Relaxed crystal structures

CoGa2S4 (I-4), relaxed in r2SCAN+rVV10:
{"group": "I-4", "cell": {"a": 5.239, "c": 10.35}, "sites": [["Co", "2a", 0, 0, 0], ["Ga", "2b", 0, 0, 0.5], ["Ga", "2c", 0, 0.5, 0.25], ["S", "8g", 0.2423, 0.257, 0.8709]]}

MnTi2S6 (P-3m1), relaxed in r2SCAN+rVV10:
{"group": "P-3m1", "cell": {"a": 3.395, "c": 17.052}, "sites": [["Mn", "1a", 0, 0, 0], ["Ti", "2c", 0, 0, 0.3312], ["S", "2d", "1/3", "2/3", 0.0756], ["S", "2d", "1/3", "2/3", 0.414], ["S", "2d", "1/3", "2/3", 0.7516]]}

MnTi2S6 (C2/m), relaxed in r2SCAN+rVV10:
{"group": "C2/m", "cell": {"a": 5.842, "b": 10.12, "c": 6.216, "beta": 107.92}, "sites": [["Mn", "2a", 0, 0, 0], ["Ti", "4g", 0, 0.3334, 0], ["S", "4i", 0.7529, 0, 0.235], ["S", "8j", 0.2391, 0.162, 0.2355]]}

MnGa2S4 (I-4), relaxed in r2SCAN+rVV10:
{"group": "I-4", "cell": {"a": 5.415, "c": 10.232}, "sites": [["Mn", "2a", 0, 0, 0], ["Ga", "2b", 0, 0, 0.5], ["Ga", "2c", 0, 0.5, 0.25], ["S", "8g", 0.2427, 0.2373, 0.3678]]}

Zn3MnS4 (P3m1), relaxed in r2SCAN+rVV10:
{"group": "P3m1", "cell": {"a": 3.808, "c": 12.616}, "sites": [["Zn", "1a", 0, 0, 0], ["Zn", "1a", 0, 0, 0.4918], ["Zn", "1b", "1/3", "2/3", 0.2459], ["Mn", "1b", "1/3", "2/3", 0.7448], ["S", "1a", 0, 0, 0.3071], ["S", "1a", 0, 0, 0.8154], ["S", "1b", "1/3", "2/3", 0.0611], ["S", "1b", "1/3", "2/3", 0.5543]]}

MgAlCrS4 (Imma), relaxed in r2SCAN+rVV10:
{"group": "Imma", "cell": {"a": 7.148, "b": 7.198, "c": 10.159}, "sites": [["Mg", "4e", 0, 0.25, 0.6266], ["Al", "4c", 0.25, 0.25, 0.25], ["Cr", "4a", 0, 0, 0], ["S", "8h", 0, 0.0242, 0.238], ["S", "8i", 0.2264, 0.25, 0.0128]]}

MgAlCrS4 (Pnma), relaxed in r2SCAN+rVV10:
{"group": "Pnma", "cell": {"a": 12.501, "b": 7.201, "c": 5.896}, "sites": [["Cr", "4a", 0, 0, 0], ["Mg", "4c", 0.2646, 0.25, 1.0011], ["Al", "4c", 0.0843, 0.25, 0.4107], ["S", "4c", 0.0841, 0.25, 0.7896], ["S", "4c", 0.4253, 0.25, 0.2721], ["S", "8d", 0.1588, 0.0038, 0.2426]]}

Zn3MnS4 (I-42m), relaxed in r2SCAN+rVV10:
{"group": "I-42m", "cell": {"a": 5.419, "c": 10.829}, "sites": [["Mn", "2a", 0, 0, 0], ["Zn", "2b", 0, 0, 0.5], ["Zn", "4d", 0, 0.5, 0.25], ["S", "8i", 0.2556, 0.2556, 0.1273]]}
